Relaxed point defects in CdInAsTe (R3m)

Each is one defect in a periodic cell, named by the atoms that it adds and removes. Nearby atoms may have rearranged, and its site needn't be the most stable one. Unless it was free, the lattice is the bulk crystal's, which may come from another functional.

One Te vacancy (As12Cd12In12Te11, charge +2), relaxed in r2SCAN:
47
Lattice="-8.8774 2.5627 -7.4213 -2.2193 -8.9694 -7.4213 -11.0967 1.2813 7.4213" pbc="T T T"
As -11.091 -6.396 -12.034
In -11.135 -3.805 -11.385
Te -4.356 -7.648 -8.572
Te -15.614 -3.796 -8.602
Te -6.658 -3.848 -8.562
Te -8.801 0.053 -8.568
Te -11.112 -3.828 -8.544
Cd -13.372 -5.083 -7.464
Cd -8.875 -5.142 -7.458
Cd -4.459 -5.103 -7.355
Cd -15.484 -1.255 -7.369
Cd -6.65 -1.314 -7.356
Cd -11.049 -1.245 -7.443
Cd -17.387 -5.349 -7.183
Cd -9.224 2.365 -7.134
As -13.363 -5.109 -4.82
As -8.851 -5.111 -4.822
As -4.463 -5.121 -4.755
As -15.51 -1.263 -4.764
As -6.671 -1.298 -4.757
As -11.09 -1.248 -4.818
As -13.284 2.555 -4.811
As -17.754 -5.123 -4.658
As -19.97 -1.275 -4.647
In -11.102 -6.41 -4.509
In -15.52 -6.467 -3.995
In -6.659 -6.445 -4.038
In -4.457 -2.566 -3.98
In -17.697 -2.53 -3.976
In -13.272 -2.538 -4.046
In -8.915 -2.544 -4.047
In -6.651 1.238 -3.967
In -15.497 1.313 -4.048
In -11.113 1.274 -3.923
Te -8.881 -2.683 -1.191
Te -13.334 -2.625 -1.18
Te -15.603 1.296 -1.181
Te -4.421 -2.553 -1.146
Te -6.654 1.239 -1.124
Te -11.122 1.265 -1.094
Cd -8.875 -0.098 -0.059
Cd -13.376 -0.031 -0.04
Cd -4.377 0.021 -0.014
Cd -11.11 -3.414 0.248
As -13.358 -0.021 2.593
As -8.89 -0.049 2.585
In -11.141 -1.231 3.43

One As vacancy (As11Cd12In12Te12, charge -3), relaxed in r2SCAN:
47
Lattice="-8.8774 2.5627 -7.4213 -2.2193 -8.9694 -7.4213 -11.0967 1.2813 7.4213" pbc="T T T"
In -11.034 -4.392 -11.372
Te -6.639 -3.932 -8.591
Te -15.508 -3.827 -8.578
Te -8.868 0.027 -8.581
Te -11.142 -3.782 -8.451
Te -4.257 -7.817 -8.366
Cd -13.302 -5.207 -7.358
Cd -8.935 -5.181 -7.417
Cd -17.751 -5.065 -7.416
Cd -6.685 -1.355 -7.419
Cd -4.414 -5.183 -7.334
Cd -11.072 -1.227 -7.313
Cd -8.878 2.107 -6.467
As -17.623 -5.098 -4.777
As -8.899 -5.09 -4.769
As -6.662 -1.253 -4.785
As -15.499 -1.239 -4.771
As -13.325 -5.17 -4.719
As -4.363 -5.18 -4.717
As -20.03 -1.321 -4.72
As -11.129 -1.2 -4.687
In -6.765 1.518 -4.55
In -10.945 1.565 -4.445
In -6.652 -6.326 -4.054
In -17.742 -2.51 -4.066
In -13.282 -2.579 -3.992
In -4.458 -2.6 -4.033
In -8.896 -2.517 -4.046
In -15.578 1.358 -4.047
In -11.087 -6.379 -3.859
In -15.49 -6.439 -3.827
Te -6.736 1.351 -1.465
Te -11.098 1.331 -1.365
Te -15.552 1.288 -1.159
Te -13.298 -2.572 -1.106
Te -8.9 -2.558 -1.146
Te -4.423 -2.478 -1.143
Te -11.293 -6.556 -0.997
Cd -8.87 0.116 -0.075
Cd -4.548 0.188 -0.074
Cd -6.626 -3.806 0.013
Cd -13.234 0.066 -0.014
Cd -11.067 -3.946 0.075
As -13.331 0.006 2.634
As -8.923 0.073 2.581
As -4.55 0.105 2.57
In -11.087 -1.304 3.377

One As vacancy (As11Cd12In12Te12, charge -1), loosely relaxed in r2SCAN:
47
Lattice="-8.8774 2.5627 -7.4213 -2.2193 -8.9694 -7.4213 -11.0967 1.2813 7.4213" pbc="T T T"
In -11.069 -3.301 -11.269
Te -6.657 -3.931 -8.553
Te -15.537 -3.844 -8.56
Te -11.133 -3.895 -8.538
Te -8.86 0.035 -8.477
Te -4.258 -7.839 -8.377
Cd -13.381 -5.284 -7.404
Cd -8.882 -5.269 -7.405
Cd -17.772 -5.083 -7.385
Cd -6.629 -1.347 -7.43
Cd -11.067 -1.306 -7.345
Cd -8.881 2.24 -6.444
As -17.639 -5.165 -4.751
As -13.297 -5.191 -4.77
As -8.904 -5.133 -4.766
As -4.494 -5.085 -4.808
As -15.528 -1.271 -4.778
As -6.679 -1.27 -4.804
As -19.871 -1.212 -4.79
As -13.425 2.6 -4.838
As -11.119 -1.297 -4.728
In -10.981 1.435 -4.476
In -6.778 1.463 -4.426
In -6.708 -6.429 -3.993
In -17.69 -2.619 -3.985
In -13.316 -2.609 -4.041
In -8.883 -2.568 -4.042
In -4.454 -2.486 -3.987
In -15.577 1.308 -4.022
In -11.099 -6.42 -3.861
In -15.459 -6.437 -3.849
Te -11.075 1.285 -1.424
Te -6.725 1.275 -1.421
Te -8.898 -2.59 -1.15
Te -13.297 -2.545 -1.153
Te -15.53 1.287 -1.15
Te -4.41 -2.525 -1.128
Te -11.31 -6.581 -0.968
Cd -8.905 0.059 -0.07
Cd -4.523 0.141 -0.052
Cd -15.466 -3.914 -0.037
Cd -11.104 -3.944 -0.028
Cd -6.639 -3.817 0.01
Cd -13.22 0.072 -0.035
As -13.31 0.013 2.622
As -8.902 0.04 2.588
In -11.076 -1.191 3.479

One Cd vacancy (As12Cd11In12Te12, charge -2), relaxed in r2SCAN:
47
Lattice="-8.8774 2.5627 -7.4213 -2.2193 -8.9694 -7.4213 -11.0967 1.2813 7.4213" pbc="T T T"
As -11.101 -6.404 -12.569
In -11.098 -3.961 -11.482
Te -15.561 -3.866 -8.554
Te -6.672 -3.854 -8.553
Te -11.111 -3.829 -8.587
Te -4.218 -7.785 -8.489
Te -8.845 0.242 -8.485
Cd -10.964 -1.224 -7.455
Cd -4.439 -5.216 -7.438
Cd -17.874 -5.062 -7.439
Cd -13.3 -5.118 -7.35
Cd -8.911 -5.141 -7.385
Cd -15.522 -1.278 -7.402
Cd -6.731 -1.239 -7.439
As -17.771 -5.143 -4.79
As -4.429 -5.126 -4.789
As -19.997 -1.289 -4.784
As -15.544 -1.286 -4.767
As -11.09 -1.266 -4.802
As -6.655 -1.268 -4.788
As -13.302 2.566 -4.81
As -13.321 -5.136 -4.726
As -8.899 -5.136 -4.745
In -10.992 1.346 -4.072
In -6.765 1.348 -4.064
In -6.645 -6.403 -4.008
In -17.785 -2.582 -4.005
In -13.298 -2.556 -3.994
In -8.869 -2.549 -4.006
In -4.424 -2.55 -4.006
In -15.52 1.297 -3.997
In -15.569 -6.378 -3.868
In -11.095 -6.403 -3.829
Te -11.062 1.3 -1.17
Te -6.658 1.267 -1.17
Te -8.906 -2.578 -1.129
Te -4.427 -2.554 -1.134
Te -13.31 -2.546 -1.127
Te -15.513 1.275 -1.129
Te -11.371 -6.569 -1.028
Cd -11.1 -3.986 -0.013
Cd -4.33 0.09 -0.041
Cd -13.267 0.023 0.063
Cd -8.863 0.006 0.071
As -13.287 0.017 2.69
As -8.89 0.003 2.696
In -11.089 -1.323 3.557

One Cd vacancy (As12Cd11In12Te12, charge -1, atomic moments summing to 0.6 μB), relaxed in r2SCAN:
47
Lattice="-8.8774 2.5627 -7.4213 -2.2193 -8.9694 -7.4213 -11.0967 1.2813 7.4213" pbc="T T T"
As -11.105 -6.402 -12.572
In -11.092 -3.964 -11.476
Te -15.574 -3.872 -8.551
Te -11.104 -3.828 -8.587
Te -4.227 -7.783 -8.501
Te -6.673 -3.861 -8.548
Te -8.858 0.242 -8.494
Cd -4.414 -5.188 -7.408
Cd -17.883 -5.055 -7.431
Cd -13.3 -5.111 -7.357
Cd -8.915 -5.147 -7.37
Cd -15.532 -1.284 -7.4
Cd -10.979 -1.225 -7.447
Cd -6.706 -1.241 -7.419
As -17.776 -5.14 -4.782
As -4.431 -5.13 -4.771
As -19.998 -1.291 -4.78
As -15.544 -1.284 -4.769
As -11.09 -1.262 -4.801
As -6.665 -1.264 -4.779
As -13.299 2.566 -4.802
As -13.31 -5.13 -4.735
As -8.899 -5.134 -4.738
In -10.989 1.346 -4.068
In -6.765 1.351 -4.061
In -6.65 -6.405 -4.003
In -17.773 -2.576 -4.006
In -13.295 -2.551 -4.005
In -8.875 -2.55 -4.004
In -4.425 -2.548 -4.008
In -15.518 1.296 -4.008
In -15.543 -6.383 -3.909
In -11.089 -6.401 -3.832
Te -11.058 1.303 -1.171
Te -6.646 1.27 -1.17
Te -8.914 -2.581 -1.131
Te -4.436 -2.564 -1.139
Te -13.306 -2.549 -1.132
Te -15.523 1.283 -1.134
Te -11.416 -6.581 -1.031
Cd -11.091 -3.993 -0.007
Cd -4.336 0.06 -0.025
Cd -13.257 0.029 0.056
Cd -8.855 0.003 0.067
As -13.291 0.011 2.678
As -8.885 0.009 2.69
In -11.077 -1.314 3.532

One In vacancy (As12Cd12In11Te12, charge -3), relaxed in r2SCAN:
47
Lattice="-8.8774 2.5627 -7.4213 -2.2193 -8.9694 -7.4213 -11.0967 1.2813 7.4213" pbc="T T T"
As -11.111 -6.417 -12.237
In -11.087 -3.862 -11.399
Te -4.438 -7.7 -8.58
Te -15.528 -3.893 -8.574
Te -6.684 -3.866 -8.568
Te -8.887 0 -8.576
Te -11.106 -3.883 -8.535
Cd -17.909 -5.031 -7.469
Cd -11.081 -1.293 -7.382
Cd -13.351 -5.099 -7.202
Cd -8.861 -5.124 -7.211
As -17.788 -5.133 -4.824
As -4.426 -5.13 -4.776
As -19.992 -1.31 -4.824
As -15.545 -1.289 -4.799
As -11.103 -1.305 -4.756
As -6.652 -1.275 -4.78
As -13.336 2.563 -4.76
As -13.16 -5.198 -4.611
As -9.051 -5.232 -4.618
In -15.478 -6.3 -4.076
In -6.726 -6.335 -4.053
In -8.846 -2.666 -4.054
In -13.359 -2.649 -4.058
In -15.629 1.286 -4.058
In -17.767 -2.574 -4.03
In -4.396 -2.541 -4.036
In -11.115 1.267 -3.989
In -6.668 1.291 -3.983
Te -11.106 -6.42 -1.461
Te -4.45 -2.569 -1.151
Te -8.913 -2.547 -1.153
Te -13.292 -2.545 -1.146
Te -15.502 1.284 -1.147
Te -11.037 1.31 -1.115
Te -6.695 1.286 -1.12
Cd -13.159 -7.602 -0.039
Cd -11.088 -4.038 -0.046
Cd -6.701 -3.876 -0.013
Cd -15.504 -3.84 0.008
Cd -17.733 0.018 0.004
Cd -13.266 0.022 0.045
Cd -4.437 0.02 0.034
Cd -8.865 -0.058 0.214
As -13.267 0.026 2.672
As -8.859 0.168 2.805
In -10.973 -1.288 3.348

One In vacancy (As12Cd12In11Te12, charge -2, atomic moments summing to 0.6 μB), relaxed in r2SCAN:
47
Lattice="-8.8774 2.5627 -7.4213 -2.2193 -8.9694 -7.4213 -11.0967 1.2813 7.4213" pbc="T T T"
As -11.093 -6.408 -12.25
In -11.086 -3.859 -11.404
Te -4.441 -7.702 -8.567
Te -15.537 -3.888 -8.561
Te -6.693 -3.87 -8.558
Te -8.888 0 -8.57
Te -11.087 -3.879 -8.543
Cd -17.924 -5.01 -7.478
Cd -15.566 -1.307 -7.426
Cd -11.089 -1.295 -7.391
Cd -13.321 -5.113 -7.275
Cd -8.865 -5.131 -7.196
As -17.79 -5.123 -4.833
As -4.426 -5.13 -4.773
As -19.983 -1.321 -4.824
As -15.544 -1.294 -4.786
As -11.071 -1.294 -4.764
As -6.651 -1.275 -4.779
As -13.318 2.579 -4.766
As -13.283 -5.126 -4.672
As -9.063 -5.238 -4.605
In -15.524 -6.351 -4.035
In -6.724 -6.322 -4.047
In -8.827 -2.674 -4.044
In -17.765 -2.577 -4.003
In -13.301 -2.567 -3.991
In -4.412 -2.551 -4.028
In -15.557 1.295 -4.015
In -11.088 1.284 -4.011
In -6.664 1.287 -3.983
Te -11.127 -6.421 -1.523
Te -13.286 -2.55 -1.116
Te -8.911 -2.558 -1.144
Te -4.45 -2.57 -1.149
Te -15.513 1.294 -1.131
Te -11.04 1.296 -1.137
Te -6.694 1.293 -1.124
Cd -13.154 -7.601 -0.052
Cd -11.072 -4.062 -0.045
Cd -15.522 -3.841 0.014
Cd -17.744 0.006 0.009
Cd -13.261 0.033 0.05
Cd -4.451 0.014 0.027
Cd -8.861 -0.05 0.176
As -13.278 0.007 2.673
As -8.858 0.092 2.772
In -11 -1.303 3.375

One interstitial Te atom (As12Cd12In12Te13, charge -2), loosely relaxed in r2SCAN:
49
Lattice="-8.8774 2.5627 -7.4213 -2.2193 -8.9694 -7.4213 -11.0967 1.2813 7.4213" pbc="T T T"
As -11.11 -6.331 -12.13
In -11.129 -3.771 -11.376
Te -4.41 -7.662 -8.511
Te -15.57 -3.839 -8.528
Te -11.119 -3.8 -8.509
Te -6.675 -3.799 -8.53
Te -8.699 -0.154 -8.084
Cd -17.696 -5.275 -7.359
Cd -13.34 -5.129 -7.4
Cd -8.881 -5.077 -7.356
Cd -4.542 -5.138 -7.297
Cd -15.685 -1.307 -7.253
Cd -8.859 2.519 -7.314
Cd -11.075 -1.288 -7.192
As -20.039 -1.341 -4.881
As -13.372 -5.18 -4.784
As -17.848 -5.01 -4.753
As -8.926 -5.109 -4.742
As -4.497 -5.085 -4.676
As -15.621 -1.293 -4.654
As -13.328 2.592 -4.723
As -11.25 -1.286 -4.599
As -6.766 -1.294 -4.582
In -11.125 -6.469 -4.119
In -6.707 -6.389 -3.973
In -15.663 -6.295 -3.999
In -13.428 -2.631 -3.971
In -17.872 -2.499 -3.994
In -9.001 -2.546 -3.985
In -11.094 1.328 -4.045
In -6.69 1.31 -4.042
In -15.529 1.281 -3.949
In -4.578 -2.582 -3.772
Te -11.057 -6.688 -1.271
Te -10.919 1.318 -1.211
Te -6.494 1.362 -1.2
Te -13.347 -2.795 -1.144
Te -8.986 -2.634 -1.116
Te -15.264 1.13 -1.107
Te -4.542 -2.65 -0.892
Cd -11.116 -4.199 -0.05
Cd -8.639 -0.001 -0.107
Cd -12.854 -0.286 0.018
Cd -4.38 -0.013 0.083
Cd -17.423 -0.06 0.257
In -11.103 -1.249 2.179
As -14.098 0.376 2.286
As -8.753 -0.005 2.499
Te -12.574 -0.587 4.369

One interstitial As atom (As13Cd12In12Te12, charge +1), relaxed in r2SCAN:
49
Lattice="-8.8774 2.5627 -7.4213 -2.2193 -8.9694 -7.4213 -11.0967 1.2813 7.4213" pbc="T T T"
Cd -11.119 -6.407 -14.706
As -12.099 -5.072 -10.83
Te -11.026 -4.146 -8.565
Te -6.789 -3.797 -8.64
Te -8.9 0.022 -8.595
Te -4.436 -7.684 -8.489
Te -15.451 -3.92 -8.526
Cd -11.093 -1.389 -7.584
Cd -17.701 -5.174 -7.393
Cd -15.526 -1.327 -7.444
Cd -8.724 -5.328 -7.292
Cd -13.296 -5.241 -7.246
As -4.652 -4.797 -4.964
As -11.134 -1.597 -4.957
As -6.728 -1.224 -4.867
As -17.731 -5.133 -4.766
As -15.547 -1.302 -4.826
As -13.233 2.439 -4.759
As -13.307 -5.231 -4.657
As -8.759 -5.235 -4.694
As -8.88 2.08 -4.667
In -2.197 -5.569 -4.486
In -13.383 -2.662 -4.054
In -8.833 -2.657 -4.077
In -4.514 -2.35 -4.072
In -17.755 -2.568 -4.035
In -11.177 0.867 -4.035
In -15.509 1.254 -4.019
In -6.469 -6.518 -3.949
In -15.537 -6.421 -3.929
In -11.02 -6.41 -3.932
In -6.515 1.2 -3.891
Te -13.33 -2.554 -1.21
Te -8.812 -2.566 -1.247
Te -4.436 -2.648 -1.234
Te -11.082 1.198 -1.174
Te -15.499 1.252 -1.174
Te -11.092 -6.481 -1.065
Te -6.571 1.128 -1.08
Cd -11.052 -3.819 -0.19
Cd -15.625 -3.747 -0.15
Cd -17.74 0.05 -0.056
Cd -13.283 -0.014 0.026
Cd -8.884 -0.046 0.014
Cd -4.338 -0.156 0.06
As -10.887 -3.597 2.435
As -13.316 0.038 2.637
As -8.797 0.048 2.63
In -11.032 -1.108 3.402

One interstitial As atom (As13Cd12In12Te12, charge -1), loosely relaxed in r2SCAN:
49
Lattice="-8.8774 2.5627 -7.4213 -2.2193 -8.9694 -7.4213 -11.0967 1.2813 7.4213" pbc="T T T"
In -11.111 -3.781 -11.411
As -11.369 -6.327 -11.054
Te -8.809 -0.091 -8.774
Te -6.6 -3.881 -8.629
Te -15.423 -3.839 -8.62
Te -4.352 -7.763 -8.527
Te -11.076 -3.682 -8.483
Cd -8.864 -5.096 -7.493
Cd -17.6 -5.153 -7.444
Cd -4.413 -5.181 -7.414
Cd -13.215 -5.141 -7.395
Cd -15.496 -1.293 -7.415
Cd -6.659 -1.331 -7.394
Cd -11.005 -1.117 -7.309
As -8.523 1.294 -5.503
As -8.855 -5.024 -4.87
As -19.961 -1.356 -4.883
As -4.445 -5.187 -4.8
As -17.502 -5.088 -4.832
As -13.245 -5.106 -4.77
As -6.521 -1.466 -4.778
As -15.527 -1.267 -4.798
As -11.122 -1.131 -4.694
In -6.279 1.141 -4.255
In -11.012 -6.382 -4.13
In -15.384 -6.433 -3.964
In -6.708 -6.352 -4.041
In -4.398 -2.715 -3.958
In -17.718 -2.547 -4.045
In -13.28 -2.528 -4.026
In -8.874 -2.447 -4.047
In -15.635 1.287 -4.042
In -11.424 1.404 -3.767
Te -10.856 -6.331 -1.293
Te -6.625 1.333 -1.337
Te -13.332 -2.582 -1.157
Te -8.815 -2.537 -1.189
Te -15.562 1.258 -1.169
Te -4.409 -2.549 -1.103
Te -11.254 1.184 -0.895
Cd -13.028 -7.679 -0.308
Cd -11.052 -3.802 -0.069
Cd -8.798 0.052 -0.077
Cd -4.491 0.055 -0.023
Cd -13.474 -0.093 0.17
As -8.911 0.013 2.55
As -4.627 0.072 2.609
As -13.349 -0.048 2.751
In -11.088 -1.348 3.259

As in place of one Cd atom (As13Cd11In12Te12, charge +2, atomic moments summing to 0.6 μB), relaxed in r2SCAN:
48
Lattice="-8.8774 2.5627 -7.4213 -2.2193 -8.9694 -7.4213 -11.0967 1.2813 7.4213" pbc="T T T"
As -11.092 -6.392 -12.288
In -11.109 -3.752 -11.443
Te -11.098 -3.837 -8.592
Te -4.386 -7.685 -8.516
Te -15.593 -3.852 -8.549
Te -6.706 -3.877 -8.526
Te -8.849 0.028 -8.527
Cd -13.33 -5.107 -7.428
Cd -4.427 -5.039 -7.354
Cd -15.543 -1.286 -7.392
Cd -11.139 -1.279 -7.393
Cd -17.718 -5.193 -7.307
Cd -8.935 -5.151 -7.348
As -13.315 -5.107 -4.798
As -4.475 -5.11 -4.753
As -15.535 -1.275 -4.772
As -11.099 -1.304 -4.786
As -6.675 -1.299 -4.758
As -13.343 2.579 -4.783
As -17.722 -5.113 -4.699
As -8.903 -5.134 -4.725
As -19.951 -1.26 -4.703
In -15.483 -6.433 -4.054
In -11.16 1.251 -4.063
In -11.134 -6.42 -4.04
In -6.677 -6.408 -3.974
In -13.324 -2.551 -4
In -8.891 -2.568 -3.975
In -4.44 -2.545 -3.994
In -6.6 1.249 -4.022
In -15.535 1.278 -3.994
In -17.719 -2.541 -3.947
Te -4.454 -2.562 -1.151
Te -11.023 1.314 -1.214
Te -6.652 1.284 -1.172
Te -13.319 -2.557 -1.148
Te -8.915 -2.613 -1.129
Te -15.522 1.274 -1.143
Te -11.173 -6.457 -1.039
Cd -13.239 0.034 -0.036
Cd -8.854 -0.033 -0.002
Cd -4.462 -0.026 0.032
Cd -11.141 -3.788 0.109
Cd -17.669 -0.036 0.06
As -13.323 -0.005 2.599
As -8.865 0 2.627
In -11.093 -1.226 3.371
As -11.105 1.275 7.404

Cd in place of one As atom (As11Cd13In12Te12, charge -1), relaxed in r2SCAN:
48
Lattice="-8.8774 2.5627 -7.4213 -2.2193 -8.9694 -7.4213 -11.0967 1.2813 7.4213" pbc="T T T"
Cd -11.117 -6.408 -12.197
In -11.007 -3.896 -11.145
Te -8.903 -0.305 -8.721
Te -6.577 -3.976 -8.581
Te -15.492 -3.819 -8.568
Te -4.315 -7.806 -8.439
Te -11.132 -3.754 -8.31
Cd -8.732 2.144 -7.486
Cd -13.335 -5.204 -7.357
Cd -17.706 -5.103 -7.442
Cd -8.861 -5.146 -7.414
Cd -6.632 -1.409 -7.417
Cd -15.526 -1.255 -7.386
Cd -4.35 -5.197 -7.311
Cd -11.175 -1.169 -7.238
As -17.53 -5.066 -4.822
As -8.845 -5.043 -4.788
As -19.981 -1.263 -4.755
As -6.647 -1.299 -4.797
As -15.528 -1.242 -4.765
As -4.378 -5.152 -4.696
As -13.294 -5.142 -4.739
As -11.177 -1.216 -4.644
In -6.434 1.34 -4.326
In -11.283 1.44 -4.143
In -11.041 -6.346 -4.006
In -6.657 -6.329 -3.999
In -13.333 -2.579 -3.981
In -4.443 -2.593 -3.984
In -17.741 -2.509 -4.028
In -8.915 -2.488 -4.006
In -15.656 1.327 -4.029
In -15.434 -6.435 -3.891
Te -6.711 1.338 -1.377
Te -11.122 -6.463 -1.151
Te -15.585 1.282 -1.161
Te -11.159 1.277 -1.204
Te -13.318 -2.564 -1.113
Te -8.906 -2.589 -1.139
Te -4.465 -2.482 -1.122
Cd -8.875 0.043 -0.079
Cd -13.338 0.031 0.03
Cd -4.535 0.133 -0.009
Cd -11.114 -3.903 0.054
As -8.931 0.086 2.558
As -4.66 0.107 2.614
As -13.365 0.009 2.652
In -11.098 -1.248 3.286

Cd in place of one In atom (As12Cd13In11Te12, charge -1), relaxed in r2SCAN:
48
Lattice="-8.8774 2.5627 -7.4213 -2.2193 -8.9694 -7.4213 -11.0967 1.2813 7.4213" pbc="T T T"
Cd -11.068 -6.396 -14.802
As -11.118 -6.422 -12.179
In -11.092 -3.856 -11.406
Te -4.439 -7.696 -8.558
Te -15.536 -3.856 -8.587
Te -11.098 -3.858 -8.55
Te -6.646 -3.836 -8.575
Te -8.887 -0.003 -8.562
Cd -17.763 -5.106 -7.385
Cd -13.331 -5.114 -7.356
Cd -8.844 -5.111 -7.368
Cd -4.419 -5.122 -7.398
Cd -15.545 -1.292 -7.412
Cd -11.095 -1.284 -7.386
Cd -6.646 -1.263 -7.4
As -17.766 -5.132 -4.762
As -13.318 -5.13 -4.755
As -8.879 -5.131 -4.769
As -4.423 -5.127 -4.775
As -19.983 -1.296 -4.768
As -15.535 -1.288 -4.788
As -11.1 -1.297 -4.766
As -6.648 -1.27 -4.776
As -13.327 2.56 -4.766
In -15.521 -6.378 -4.011
Cd -11.093 -6.414 -3.986
In -6.668 -6.38 -4.031
In -17.751 -2.563 -4.012
In -13.33 -2.592 -4.019
In -8.852 -2.59 -4.031
In -4.421 -2.556 -4.009
In -15.563 1.274 -4.019
In -11.114 1.267 -3.982
In -6.664 1.288 -3.984
Te -8.889 -2.576 -1.167
Te -11.098 -6.417 -1.119
Te -13.307 -2.559 -1.146
Te -4.444 -2.565 -1.146
Te -15.524 1.285 -1.147
Te -11.083 1.281 -1.124
Te -6.672 1.281 -1.129
Cd -11.091 -3.875 0.03
Cd -13.304 0.003 0.038
Cd -4.436 0.005 0.033
Cd -8.869 -0.041 0.061
As -13.3 0.005 2.66
As -8.877 -0.011 2.663
In -11.061 -1.291 3.409

In in place of one Te atom (As12Cd12In13Te11, charge +3), relaxed in r2SCAN:
48
Lattice="-8.8774 2.5627 -7.4213 -2.2193 -8.9694 -7.4213 -11.0967 1.2813 7.4213" pbc="T T T"
As -11.08 -6.402 -12.013
In -11.142 -3.806 -11.395
Te -4.348 -7.671 -8.591
Te -6.655 -3.872 -8.565
Te -15.656 -3.783 -8.625
Te -11.123 -3.796 -8.553
Te -8.799 0.018 -8.565
Cd -8.902 -5.116 -7.47
Cd -13.403 -5.039 -7.495
Cd -4.467 -5.137 -7.36
Cd -15.478 -1.251 -7.38
Cd -11.125 -1.267 -7.36
Cd -6.624 -1.372 -7.329
Cd -17.403 -5.299 -7.158
Cd -9.221 2.399 -7.109
As -13.396 -5.076 -4.86
As -8.828 -5.083 -4.837
As -4.465 -5.128 -4.765
As -15.514 -1.28 -4.778
As -11.08 -1.245 -4.759
As -13.264 2.559 -4.816
As -19.972 -1.304 -4.675
As -6.664 -1.292 -4.736
As -17.757 -5.125 -4.636
In -11.11 -6.294 -4.524
In -6.659 -6.442 -4.053
In -15.453 1.28 -4.091
In -15.516 -6.457 -4.011
In -4.467 -2.587 -3.978
In -17.7 -2.531 -3.971
In -13.277 -2.527 -4.033
In -8.897 -2.536 -4.01
In -6.646 1.236 -3.932
In -11.105 1.279 -3.909
Te -13.338 -2.659 -1.176
Te -8.872 -2.64 -1.151
Te -15.556 1.265 -1.178
Te -4.413 -2.549 -1.145
Te -11.126 1.297 -1.076
Te -6.648 1.253 -1.09
Cd -13.27 -0.11 0.01
Cd -8.877 -0.053 -0.031
Cd -4.366 0.02 -0.015
Cd -11.103 -3.496 0.208
As -13.374 -0.021 2.616
As -8.89 -0.008 2.681
In -11.178 -1.281 3.389
In -8.843 0.974 5.658

In in place of one As atom (As11Cd12In13Te12, charge -2), relaxed in r2SCAN:
48
Lattice="-8.8774 2.5627 -7.4213 -2.2193 -8.9694 -7.4213 -11.0967 1.2813 7.4213" pbc="T T T"
In -11.094 -6.402 -12.321
In -11.086 -3.819 -11.459
Te -4.504 -7.669 -8.635
Te -15.527 -3.837 -8.569
Te -6.645 -3.827 -8.621
Te -8.891 -0.034 -8.621
Te -11.09 -3.797 -8.538
Cd -8.856 -5.122 -7.454
Cd -17.759 -5.113 -7.409
Cd -13.281 -5.126 -7.405
Cd -4.46 -5.131 -7.376
Cd -15.515 -1.269 -7.387
Cd -6.67 -1.28 -7.382
Cd -11.071 -1.281 -7.308
As -13.302 -5.163 -4.785
As -17.721 -5.134 -4.801
As -8.829 -5.098 -4.83
As -4.459 -5.084 -4.758
As -15.535 -1.278 -4.767
As -6.637 -1.308 -4.765
As -19.954 -1.223 -4.793
As -11.143 -1.33 -4.7
As -13.359 2.542 -4.67
In -17.765 -2.567 -4.072
In -15.533 -6.396 -4.048
In -11.032 -6.359 -4.044
In -6.648 -6.401 -4.016
In -13.334 -2.62 -4.007
In -8.866 -2.555 -4.027
In -4.473 -2.574 -3.976
In -15.585 1.3 -4.006
In -11.088 1.261 -3.966
In -6.653 1.281 -3.998
Te -11.079 -6.395 -1.225
Te -8.863 -2.558 -1.157
Te -13.332 -2.586 -1.137
Te -4.414 -2.559 -1.105
Te -11.143 1.242 -1.062
Te -6.587 1.241 -1.089
Te -15.547 1.273 -1.137
Cd -11.077 -3.853 0.019
Cd -8.852 0.022 0.024
Cd -13.344 -0.03 0.084
Cd -4.4 -0.009 0.148
As -8.894 0.043 2.645
As -13.352 -0.016 2.693
In -11.082 -1.258 3.387
Cd -11.127 1.295 7.277

In in place of one Cd atom (As12Cd11In13Te12, charge +1), relaxed in r2SCAN:
48
Lattice="-8.8774 2.5627 -7.4213 -2.2193 -8.9694 -7.4213 -11.0967 1.2813 7.4213" pbc="T T T"
In -11.09 -6.405 -14.823
As -11.1 -6.405 -12.192
In -11.103 -3.795 -11.421
Te -15.549 -3.844 -8.557
Te -11.096 -3.839 -8.572
Te -4.428 -7.697 -8.547
Te -6.67 -3.851 -8.549
Te -8.88 0.011 -8.546
Cd -17.72 -5.148 -7.36
Cd -13.313 -5.116 -7.409
Cd -8.886 -5.123 -7.38
Cd -4.431 -5.092 -7.378
Cd -15.534 -1.277 -7.395
Cd -11.125 -1.281 -7.382
Cd -6.621 -1.29 -7.376
As -13.316 -5.118 -4.785
As -8.891 -5.129 -4.76
As -4.458 -5.123 -4.766
As -15.539 -1.28 -4.775
As -11.103 -1.292 -4.771
As -6.67 -1.293 -4.765
As -13.331 2.568 -4.771
As -17.742 -5.122 -4.746
As -19.967 -1.271 -4.749
In -15.509 -6.418 -4.031
In -11.111 -6.413 -4.029
In -6.669 -6.405 -3.986
In -17.741 -2.552 -3.979
In -13.324 -2.557 -3.997
In -8.887 -2.567 -3.984
In -4.442 -2.56 -3.996
In -15.538 1.277 -3.995
In -11.136 1.264 -4.009
In -6.622 1.26 -3.999
Te -11.081 1.291 -1.161
Te -6.66 1.289 -1.15
Te -11.105 -6.416 -1.116
Te -13.321 -2.563 -1.144
Te -8.893 -2.581 -1.135
Te -4.446 -2.559 -1.146
Te -15.538 1.283 -1.143
Cd -13.297 0.012 0.004
Cd -8.869 -0.01 0.009
Cd -4.46 -0.012 0.038
Cd -11.112 -3.815 0.056
As -13.327 -0.004 2.629
As -8.874 -0.002 2.634
In -11.097 -1.253 3.389
